Relaxed point defects in CuGeAsS (R3m)

Each is one defect in a periodic cell, named by the atoms that it adds and removes. Nearby atoms may have rearranged, and its site needn't be the most stable one. Unless it was free, the lattice is the bulk crystal's, which may come from another functional.

P in place of one S atom (As24Cu24Ge24PS23, charge -1), relaxed in r2SCAN:
96
Lattice="11.5286 6.656 0 11.5286 -6.656 0 -3.8428 4.4373 -12.5407" pbc="T T T"
S 3.835 0.009 -12.018
S 7.688 -0.001 -11.976
S 11.539 0.004 -12.01
S -1.919 3.328 -11.975
S 1.922 3.332 -11.988
S 5.768 3.324 -11.991
S 9.612 3.324 -11.986
S 13.455 3.328 -11.987
S 17.297 3.329 -11.975
S 7.687 6.645 -12.014
S 3.849 6.655 -11.987
S 11.528 6.657 -11.987
Ge 3.834 -0.006 -9.797
Ge 11.517 -0.01 -9.788
Ge 1.914 3.332 -9.766
Ge 5.751 3.319 -9.768
Ge 9.604 3.324 -9.763
Ge 13.444 3.33 -9.763
Ge 7.677 6.65 -9.792
Ge 3.842 6.654 -9.764
Ge 11.515 6.651 -9.765
Ge 7.678 -0.011 -9.75
Ge -1.938 3.326 -9.749
Ge 17.293 3.332 -9.748
As 5.744 -1.097 -8.667
As 9.62 -1.105 -8.662
As 0.001 2.217 -8.682
As 3.834 2.208 -8.689
As 7.686 2.217 -8.682
As 11.533 2.207 -8.691
As 15.371 2.217 -8.678
As 5.769 5.539 -8.689
As 9.598 5.544 -8.687
As 1.919 5.555 -8.69
As 13.448 5.553 -8.689
As 7.682 8.848 -8.667
Cu 5.784 -1.12 -6.279
Cu 9.585 -1.116 -6.271
Cu 13.462 -1.102 -6.293
Cu -0.006 2.222 -6.288
Cu 3.837 2.222 -6.291
Cu 7.692 2.21 -6.288
Cu 11.545 2.223 -6.292
Cu 15.386 2.222 -6.286
Cu 19.209 2.233 -6.276
Cu 5.772 5.535 -6.294
Cu 9.612 5.543 -6.291
Cu 13.445 5.557 -6.292
P 7.688 -2.224 -5.875
S 11.549 -2.212 -5.725
S 1.916 1.114 -5.709
S 5.752 1.121 -5.712
S 9.628 1.125 -5.713
S 13.461 1.114 -5.709
S 17.289 1.082 -5.708
S 3.844 4.436 -5.716
S 7.692 4.43 -5.718
S 11.532 4.438 -5.715
S 15.351 4.444 -5.72
S 9.612 7.748 -5.709
Ge 7.682 -2.221 -3.655
Ge 11.507 -2.233 -3.503
Ge 15.361 -2.222 -3.493
Ge 1.918 1.107 -3.486
Ge 5.774 1.099 -3.489
Ge 9.585 1.102 -3.489
Ge 13.439 1.104 -3.486
Ge 17.281 1.121 -3.487
Ge 21.131 1.122 -3.486
Ge 7.679 4.438 -3.496
Ge 11.522 4.435 -3.493
Ge 15.375 4.423 -3.499
As 9.577 -3.308 -2.43
As 13.442 -3.325 -2.421
As 3.847 -0.01 -2.424
As 7.688 -0.042 -2.427
As 11.521 -0.012 -2.425
As 15.369 -0.005 -2.418
As 19.212 0 -2.423
As 5.765 3.326 -2.425
As 9.605 3.327 -2.421
As 13.449 3.328 -2.423
As 17.322 3.349 -2.435
As 11.527 6.654 -2.418
Cu 9.617 -3.33 -0.036
Cu 13.452 -3.33 -0.025
Cu 0.006 0.001 -0.023
Cu 3.845 0.001 -0.028
Cu 7.692 0 -0.033
Cu 11.538 -0.011 -0.035
Cu 15.377 0.001 -0.025
Cu 19.223 0.001 -0.028
Cu 5.777 3.329 -0.031
Cu 9.612 3.332 -0.026
Cu 13.452 3.332 -0.027
Cu 17.285 3.336 -0.04

P in place of one S atom (As24Cu24Ge24PS23, charge +1), relaxed in r2SCAN:
96
Lattice="11.5286 6.656 0 11.5286 -6.656 0 -3.8428 4.4373 -12.5407" pbc="T T T"
S 3.836 0.007 -12.014
S 7.686 -0.002 -11.975
S 11.534 0.002 -12.013
S -1.921 3.329 -11.986
S 1.92 3.328 -11.989
S 5.764 3.326 -11.989
S 9.61 3.328 -11.991
S 13.451 3.328 -11.986
S 17.292 3.33 -11.979
S 3.844 6.656 -11.988
S 7.687 6.65 -12.014
S 11.528 6.658 -11.985
Ge 3.836 -0.002 -9.791
Ge 7.679 -0.008 -9.751
Ge 11.526 -0.001 -9.791
Ge -1.929 3.329 -9.761
Ge 1.915 3.327 -9.767
Ge 5.758 3.326 -9.766
Ge 9.598 3.325 -9.768
Ge 13.439 3.327 -9.762
Ge 17.291 3.333 -9.751
Ge 3.838 6.657 -9.766
Ge 7.677 6.65 -9.791
Ge 11.519 6.654 -9.763
As 5.744 -1.101 -8.678
As 9.623 -1.106 -8.696
As -0.005 2.217 -8.694
As 3.84 2.215 -8.7
As 7.683 2.215 -8.692
As 11.519 2.211 -8.699
As 15.368 2.217 -8.694
As 1.916 5.548 -8.701
As 5.763 5.546 -8.7
As 9.598 5.545 -8.7
As 13.448 5.546 -8.699
As 7.687 8.855 -8.699
Cu 9.62 -1.129 -6.277
Cu 13.463 -1.102 -6.294
Cu -0.002 2.224 -6.288
Cu 3.831 2.23 -6.293
Cu 7.681 2.214 -6.283
Cu 11.516 2.209 -6.286
Cu 15.377 2.219 -6.283
Cu 19.246 2.235 -6.276
Cu 9.614 5.538 -6.295
Cu 5.773 5.559 -6.29
Cu 13.442 5.552 -6.29
Cu 5.798 -1.121 -6.24
P 7.681 -2.215 -5.845
S 11.549 -2.218 -5.718
S 1.912 1.113 -5.719
S 5.736 1.119 -5.722
S 9.588 1.091 -5.714
S 13.444 1.114 -5.72
S 17.304 1.127 -5.718
S 7.684 4.435 -5.723
S 11.523 4.424 -5.723
S 15.352 4.446 -5.725
S 3.847 4.451 -5.723
S 9.617 7.746 -5.716
Ge 7.682 -2.223 -3.603
Ge 11.511 -2.225 -3.483
Ge 15.37 -2.22 -3.491
Ge 1.918 1.109 -3.489
Ge 5.777 1.099 -3.488
Ge 9.588 1.093 -3.475
Ge 13.446 1.107 -3.487
Ge 17.292 1.122 -3.479
Ge 21.136 1.12 -3.48
Ge 7.683 4.435 -3.492
Ge 11.524 4.435 -3.491
Ge 15.379 4.429 -3.491
As 9.59 -3.322 -2.412
As 13.447 -3.326 -2.417
As 3.847 -0.005 -2.422
As 7.684 -0.031 -2.411
As 11.528 -0.005 -2.417
As 15.375 -0.003 -2.416
As 19.218 -0.004 -2.417
As 5.768 3.324 -2.42
As 9.606 3.32 -2.418
As 13.451 3.327 -2.417
As 17.314 3.34 -2.42
As 11.53 6.651 -2.414
Cu 9.616 -3.33 -0.017
Cu 13.451 -3.329 -0.017
Cu 0.004 0.001 -0.013
Cu 3.847 -0.002 -0.021
Cu 7.688 -0.001 -0.017
Cu 11.533 -0.008 -0.019
Cu 15.377 0.003 -0.016
Cu 19.22 0.001 -0.017
Cu 5.775 3.331 -0.02
Cu 9.61 3.33 -0.017
Cu 13.456 3.329 -0.018
Cu 17.289 3.331 -0.027

P in place of one S atom (As24Cu24Ge24PS23, atomic moments summing to 0.8 μB), relaxed in r2SCAN:
96
Lattice="11.5286 6.656 0 11.5286 -6.656 0 -3.8428 4.4373 -12.5407" pbc="T T T"
S 3.835 0.009 -12.015
S 7.687 0 -11.972
S 11.537 0.005 -12.011
S -1.919 3.329 -11.979
S 1.922 3.33 -11.985
S 5.765 3.326 -11.985
S 9.612 3.327 -11.985
S 13.454 3.329 -11.982
S 17.295 3.329 -11.975
S 7.688 6.648 -12.011
S 3.847 6.656 -11.982
S 11.528 6.657 -11.981
Ge 3.835 0.002 -9.795
Ge 7.68 -0.007 -9.75
Ge 11.524 0.002 -9.791
Ge -1.932 3.333 -9.756
Ge 1.914 3.328 -9.766
Ge 5.758 3.329 -9.764
Ge 9.598 3.329 -9.764
Ge 13.441 3.328 -9.761
Ge 17.295 3.335 -9.751
Ge 3.836 6.661 -9.763
Ge 7.677 6.655 -9.792
Ge 11.519 6.657 -9.762
As 5.742 -1.098 -8.683
As 9.625 -1.103 -8.689
As -0.006 2.22 -8.691
As 3.84 2.215 -8.7
As 7.683 2.215 -8.69
As 11.522 2.213 -8.697
As 15.372 2.222 -8.691
As 1.915 5.548 -8.699
As 5.763 5.55 -8.699
As 9.598 5.548 -8.698
As 13.449 5.547 -8.699
As 7.687 8.854 -8.692
Cu 5.793 -1.12 -6.271
Cu 9.608 -1.125 -6.276
Cu 13.461 -1.104 -6.295
Cu -0.001 2.223 -6.29
Cu 3.832 2.228 -6.296
Cu 7.683 2.213 -6.286
Cu 11.524 2.212 -6.289
Cu 15.379 2.222 -6.287
Cu 19.24 2.234 -6.279
Cu 9.612 5.538 -6.296
Cu 5.772 5.555 -6.293
Cu 13.441 5.553 -6.295
P 7.681 -2.216 -5.853
S 11.548 -2.217 -5.716
S 1.915 1.112 -5.715
S 5.74 1.12 -5.721
S 9.6 1.102 -5.71
S 13.45 1.113 -5.717
S 17.301 1.117 -5.717
S 3.847 4.447 -5.72
S 7.684 4.434 -5.721
S 11.525 4.428 -5.72
S 15.354 4.448 -5.727
S 9.62 7.745 -5.713
Ge 7.678 -2.219 -3.618
Ge 11.509 -2.226 -3.487
Ge 15.367 -2.216 -3.492
Ge 1.918 1.11 -3.488
Ge 5.775 1.102 -3.492
Ge 9.585 1.098 -3.478
Ge 13.442 1.107 -3.488
Ge 17.291 1.127 -3.483
Ge 21.136 1.124 -3.483
Ge 7.682 4.44 -3.493
Ge 11.523 4.438 -3.492
Ge 15.38 4.432 -3.497
As 9.587 -3.317 -2.415
As 13.446 -3.325 -2.417
As 3.848 -0.005 -2.421
As 7.684 -0.03 -2.415
As 11.524 -0.007 -2.417
As 15.375 0.001 -2.416
As 19.217 -0.001 -2.417
As 5.767 3.325 -2.419
As 9.605 3.324 -2.416
As 13.454 3.329 -2.418
As 17.312 3.343 -2.422
As 11.529 6.653 -2.412
Cu 9.616 -3.329 -0.022
Cu 13.451 -3.328 -0.019
Cu 0.005 0.002 -0.015
Cu 3.847 0 -0.023
Cu 7.69 0.001 -0.021
Cu 11.535 -0.01 -0.023
Cu 15.378 0.002 -0.018
Cu 19.221 0.001 -0.02
Cu 5.778 3.332 -0.023
Cu 9.611 3.331 -0.019
Cu 13.455 3.331 -0.021
Cu 17.286 3.334 -0.03

Ni in place of one Cu atom (As12Cu11Ge12NiS12, charge +1, atomic moments summing to 1.8 μB), loosely relaxed in r2SCAN:
48
Lattice="-7.6857 2.2187 -6.2704 -1.9214 -7.7653 -6.2704 -9.6071 1.1093 6.2704" pbc="T T T"
Ge -9.634 -3.329 -9.762
As -11.546 -4.436 -8.69
As -7.706 -4.443 -8.695
Cu -15.378 -4.455 -6.273
Cu -11.523 -4.433 -6.281
Cu -7.693 -4.437 -6.283
Cu -9.599 -1.08 -6.275
S -9.527 1.149 -5.763
S -9.616 -5.55 -5.7
S -13.451 -5.537 -5.694
S -5.769 -5.548 -5.725
S -15.387 -2.228 -5.733
S -11.523 -2.207 -5.736
S -7.692 -2.22 -5.725
Ge -13.472 -5.533 -3.461
Ge -9.588 -5.534 -3.472
Ge -5.778 -5.538 -3.497
Ge -15.394 -2.23 -3.51
Ge -11.536 -2.215 -3.509
Ge -7.689 -2.229 -3.498
Ge -3.855 -2.223 -3.498
Ge -13.454 1.106 -3.51
Ge -9.605 1.113 -3.514
Ge -5.792 1.102 -3.502
As -7.675 -6.668 -2.415
As -13.458 -3.297 -2.42
As -9.614 -3.31 -2.418
As -5.77 -3.326 -2.411
As -1.938 -3.329 -2.416
As -15.353 -0.019 -2.421
As -11.527 0.005 -2.431
As -7.696 -0.01 -2.421
As -3.865 -0.007 -2.421
Ni -11.472 -6.605 -0.006
Cu -13.467 -3.303 -0.019
Cu -9.62 -3.316 -0.008
Cu -5.77 -3.332 -0.008
Cu -15.36 -0.025 -0.018
Cu -11.509 0.018 -0.021
Cu -7.677 0.003 -0.013
Cu -3.808 -0.004 -0.005
S -11.558 -4.432 0.528
S -13.431 -1.095 0.543
S -5.747 -1.107 0.533
S -15.408 2.195 0.513
S -9.602 -1.106 0.569
Ge -9.607 -1.134 2.8
As -9.6 1.107 3.878

Ni in place of one Cu atom (As12Cu11Ge12NiS12, charge +3, atomic moments summing to 1.8 μB), loosely relaxed in r2SCAN:
48
Lattice="-7.6857 2.2187 -6.2704 -1.9214 -7.7653 -6.2704 -9.6071 1.1093 6.2704" pbc="T T T"
Ge -9.605 -3.353 -9.764
As -11.537 -4.434 -8.69
As -7.683 -4.432 -8.688
Cu -15.365 -4.436 -6.268
Cu -11.521 -4.442 -6.279
Cu -7.687 -4.429 -6.278
Cu -9.61 -1.117 -6.289
S -13.452 -5.545 -5.705
S -9.608 -5.548 -5.714
S -5.757 -5.541 -5.724
S -15.376 -2.215 -5.727
S -11.535 -2.221 -5.737
S -7.68 -2.207 -5.723
S -9.631 1.096 -5.706
Ge -13.466 -5.513 -3.47
Ge -9.554 -5.515 -3.481
Ge -5.765 -5.534 -3.491
Ge -15.371 -2.213 -3.494
Ge -11.526 -2.217 -3.502
Ge -7.677 -2.225 -3.489
Ge -3.85 -2.224 -3.508
Ge -13.449 1.114 -3.501
Ge -5.79 1.128 -3.494
Ge -9.626 1.1 -3.444
As -7.666 -6.665 -2.415
As -13.447 -3.301 -2.419
As -9.608 -3.304 -2.416
As -5.762 -3.325 -2.416
As -1.936 -3.342 -2.441
As -15.351 -0.004 -2.418
As -11.553 -0.013 -2.418
As -7.689 -0.006 -2.419
As -3.863 -0.005 -2.446
Cu -13.418 -3.341 -0.011
Cu -9.606 -3.307 -0.001
Cu -5.763 -3.33 -0.002
Cu -15.371 0.04 -0.005
Cu -11.522 0.012 -0.011
Cu -7.682 0.005 -0.007
Cu -3.853 0.01 -0.023
Ni -0.087 -0.039 -0.041
S -11.491 -4.503 0.506
S -13.456 -1.108 0.529
S -5.765 -1.117 0.535
S -15.423 2.291 0.507
S -9.61 -1.097 0.567
Ge -9.593 -1.135 2.803
As -9.577 1.13 3.815

Ni in place of one Cu atom (As12Cu11Ge12NiS12, charge -1), loosely relaxed in r2SCAN:
48
Lattice="-7.6857 2.2187 -6.2704 -1.9214 -7.7653 -6.2704 -9.6071 1.1093 6.2704" pbc="T T T"
Ge -9.611 -3.322 -9.786
As -11.514 -4.45 -8.691
As -7.695 -4.442 -8.687
Cu -15.375 -4.442 -6.251
Cu -11.516 -4.434 -6.284
Cu -7.671 -4.425 -6.278
Cu -13.44 -1.105 -6.265
Cu -9.597 -1.078 -6.265
S -13.446 -5.536 -5.708
S -9.591 -5.537 -5.715
S -5.753 -5.543 -5.702
S -15.365 -2.216 -5.697
S -11.515 -2.216 -5.701
S -7.677 -2.208 -5.701
S -9.541 1.146 -5.745
Ge -13.431 -5.586 -3.467
Ge -9.642 -5.566 -3.47
Ge -5.772 -5.56 -3.476
Ge -15.376 -2.222 -3.472
Ge -11.545 -2.231 -3.47
Ge -7.7 -2.217 -3.475
Ge -3.849 -2.223 -3.47
Ge -13.471 1.101 -3.47
Ge -9.636 1.091 -3.517
Ge -5.76 1.103 -3.514
As -7.689 -6.659 -2.392
As -13.453 -3.344 -2.397
As -9.611 -3.329 -2.392
As -5.767 -3.33 -2.397
As -1.926 -3.322 -2.396
As -15.387 0.004 -2.395
As -11.557 -0.015 -2.397
As -7.688 0.021 -2.42
As -3.84 -0.008 -2.394
Cu -13.421 -3.336 0.011
Cu -9.614 -3.328 0.019
Cu -15.361 0.027 0.013
Cu -11.517 0.009 0.002
Cu -7.676 0.007 -0.013
Cu -3.809 -0.006 0.01
S -11.516 -4.498 0.535
S -15.416 2.259 0.537
S -13.445 -1.108 0.572
S -9.598 -1.111 0.562
S -5.755 -1.1 0.57
Ge -9.63 -1.074 2.803
As -9.606 1.109 4.03
Ni -9.604 1.109 6.258

Ni in place of one Cu atom (As12Cu11Ge12NiS12, atomic moments summing to 1 μB), loosely relaxed in r2SCAN:
48
Lattice="-7.6857 2.2187 -6.2704 -1.9214 -7.7653 -6.2704 -9.6071 1.1093 6.2704" pbc="T T T"
Ge -9.63 -3.329 -9.772
As -11.547 -4.431 -8.691
As -7.704 -4.44 -8.691
Cu -15.396 -4.443 -6.274
Cu -11.534 -4.426 -6.282
Cu -7.699 -4.433 -6.288
Cu -9.605 -1.062 -6.276
S -9.527 1.162 -5.751
S -9.622 -5.551 -5.718
S -13.467 -5.534 -5.719
S -5.777 -5.547 -5.726
S -15.39 -2.222 -5.726
S -11.522 -2.199 -5.729
S -7.698 -2.216 -5.724
Ge -9.628 -5.552 -3.489
Ge -13.469 -5.548 -3.486
Ge -5.791 -5.546 -3.502
Ge -15.397 -2.225 -3.501
Ge -11.548 -2.222 -3.501
Ge -7.704 -2.23 -3.499
Ge -3.862 -2.222 -3.493
Ge -13.47 1.107 -3.502
Ge -9.611 1.111 -3.508
Ge -5.784 1.104 -3.501
As -7.696 -6.66 -2.417
As -13.467 -3.314 -2.42
As -9.623 -3.326 -2.418
As -5.778 -3.329 -2.415
As -1.937 -3.327 -2.419
As -15.374 -0.009 -2.421
As -11.538 0.003 -2.43
As -7.693 -0.007 -2.418
As -3.858 -0.004 -2.418
Ni -11.472 -6.621 0
Cu -13.471 -3.309 -0.016
Cu -9.639 -3.343 -0.005
Cu -5.774 -3.33 -0.01
Cu -15.367 -0.022 -0.016
Cu -11.516 0.015 -0.019
Cu -7.685 -0.008 -0.01
Cu -3.807 -0.009 -0.003
S -11.576 -4.458 0.532
S -13.438 -1.098 0.55
S -5.748 -1.106 0.541
S -15.413 2.196 0.532
S -9.613 -1.125 0.553
Ge -9.624 -1.109 2.787
As -9.621 1.113 3.92

Ni in place of one Cu atom (As12Cu11Ge12NiS12, charge +2, atomic moments summing to 0.9 μB), relaxed in r2SCAN:
48
Lattice="-7.6857 2.2187 -6.2704 -1.9214 -7.7653 -6.2704 -9.6071 1.1093 6.2704" pbc="T T T"
Ge -9.64 -3.335 -9.752
As -11.546 -4.447 -8.686
As -7.704 -4.442 -8.701
Cu -15.382 -4.454 -6.269
Cu -7.715 -4.45 -6.277
Cu -11.535 -4.434 -6.269
Cu -3.888 -4.413 -6.285
Cu -9.611 -1.09 -6.28
Cu -5.772 -1.141 -6.286
S -9.549 1.136 -5.766
S -9.635 -5.56 -5.698
S -5.788 -5.554 -5.728
S -13.458 -5.546 -5.698
S -15.393 -2.227 -5.732
S -11.536 -2.207 -5.735
S -7.706 -2.233 -5.732
Ge -13.461 -5.543 -3.464
Ge -9.605 -5.544 -3.463
Ge -5.773 -5.546 -3.494
Ge -15.386 -2.223 -3.505
Ge -11.541 -2.212 -3.505
Ge -7.694 -2.219 -3.499
Ge -3.851 -2.21 -3.5
Ge -13.455 1.104 -3.504
Ge -9.607 1.116 -3.509
Ge -5.799 1.101 -3.491
As -7.682 -6.666 -2.419
As -13.463 -3.319 -2.425
As -9.618 -3.314 -2.424
As -5.772 -3.326 -2.428
As -1.933 -3.33 -2.427
As -15.377 -0.008 -2.428
As -11.522 0.009 -2.437
As -7.708 -0.002 -2.419
As -3.863 0.01 -2.427
Ni -11.477 -6.6 0.016
Cu -9.626 -3.314 -0.008
Cu -5.78 -3.332 -0.011
Cu -11.526 0.013 -0.019
Cu -7.683 -0.005 -0.002
Cu -3.822 -0.009 -0.006
S -11.573 -4.407 0.529
S -13.45 -1.097 0.539
S -5.755 -1.113 0.537
S -15.4 2.183 0.517
S -9.615 -1.102 0.566
Ge -9.614 -1.111 2.799
As -9.608 1.111 3.875

One Cu vacancy (As12Cu11Ge12S12), relaxed in r2SCAN:
47
Lattice="-7.6857 2.2187 -6.2703 -1.9214 -7.7654 -6.2703 7.6857 4.4373 25.0813" pbc="T T T"
As -7.696 -4.444 -8.708
Cu -7.685 -4.437 -6.296
Ge -1.919 -5.534 -3.539
Ge -3.832 -2.213 -3.477
Ge -5.753 1.105 -3.539
As -5.763 -3.328 -2.421
As -1.914 -3.333 -2.412
As -3.843 0.009 -2.412
Cu -5.761 -3.326 -0.009
Cu -1.926 -3.303 0.004
Cu -3.824 -0.017 0.004
S 0 -4.439 0.552
S -1.909 -1.102 0.55
S -3.845 2.22 0.552
Ge -1.922 -1.11 2.735
Ge -0.003 -4.432 2.781
Ge -3.84 2.213 2.781
As 0.004 -2.207 3.836
As -1.909 1.107 3.836
As -3.833 -2.213 3.857
Cu -0.004 -2.215 6.251
Cu -1.92 1.104 6.251
S 1.916 -3.324 6.831
S 0.003 0.002 6.828
S -1.921 3.321 6.831
Ge 1.921 -3.33 9.063
Ge -0.036 -0.021 9.063
Ge -1.923 3.329 9.063
As 1.916 -1.105 10.126
As 0.001 2.211 10.126
As -1.92 -1.108 10.219
Cu 1.903 -1.127 12.545
Cu -0.024 2.212 12.545
S 3.846 -2.217 13.103
S 1.923 1.11 13.092
S 0.003 4.439 13.103
Ge 3.876 -2.242 15.338
Ge 1.917 1.107 15.323
Ge -0.004 4.478 15.338
As 3.84 -0.007 16.397
As 1.914 3.329 16.397
Cu 3.868 -0.009 18.816
Cu 5.764 3.328 18.81
Cu 1.926 3.354 18.816
S 5.765 -1.128 19.356
S 3.84 2.217 19.374
S 1.905 5.557 19.356

One S vacancy (As12Cu12Ge12S11), relaxed in r2SCAN:
47
Lattice="-7.6857 2.2187 -6.2703 -1.9214 -7.7654 -6.2703 7.6857 4.4373 25.0813" pbc="T T T"
As -7.687 -4.438 -8.719
Cu -7.276 -4.201 -6.417
Ge -1.928 -5.523 -3.493
Ge -3.851 -2.223 -3.485
Ge -5.747 1.092 -3.493
As -5.77 -3.331 -2.417
As -1.919 -3.311 -2.414
As -3.827 -0.006 -2.414
Cu -5.765 -3.328 -0.026
Cu -1.922 -3.286 -0.033
Cu -3.807 -0.022 -0.033
S -0.026 -4.395 0.589
S -1.882 -1.087 0.565
S -3.819 2.176 0.589
Ge -0.045 -4.468 2.825
Ge -1.926 -1.112 2.789
Ge -3.892 2.195 2.825
As 0.002 -2.224 3.844
As -1.925 1.113 3.844
As -3.841 -2.218 3.865
Cu -0.001 -2.709 6.143
Cu -2.346 1.353 6.143
S 1.977 -3.336 6.864
S -1.901 3.38 6.864
Ge 0.004 0.003 8.49
Ge 1.922 -3.292 9.103
Ge -1.89 3.311 9.103
As -1.786 -1.031 10.046
As 1.782 -1.038 10.058
As -0.008 2.062 10.058
Cu -1.892 -1.092 12.451
Cu 1.896 -1.1 12.462
Cu -0.005 2.192 12.462
S 3.79 -2.253 13.116
S 1.921 1.109 13.087
S -0.056 4.409 13.116
Ge 1.931 1.115 15.307
Ge 3.883 -2.239 15.353
Ge 0.003 4.482 15.353
As 3.839 -0.002 16.391
As 1.917 3.326 16.391
Cu 3.841 -0.007 18.784
Cu 1.914 3.33 18.784
Cu 5.736 3.311 18.785
S 5.761 -1.108 19.367
S 3.825 2.208 19.374
S 1.921 5.544 19.367
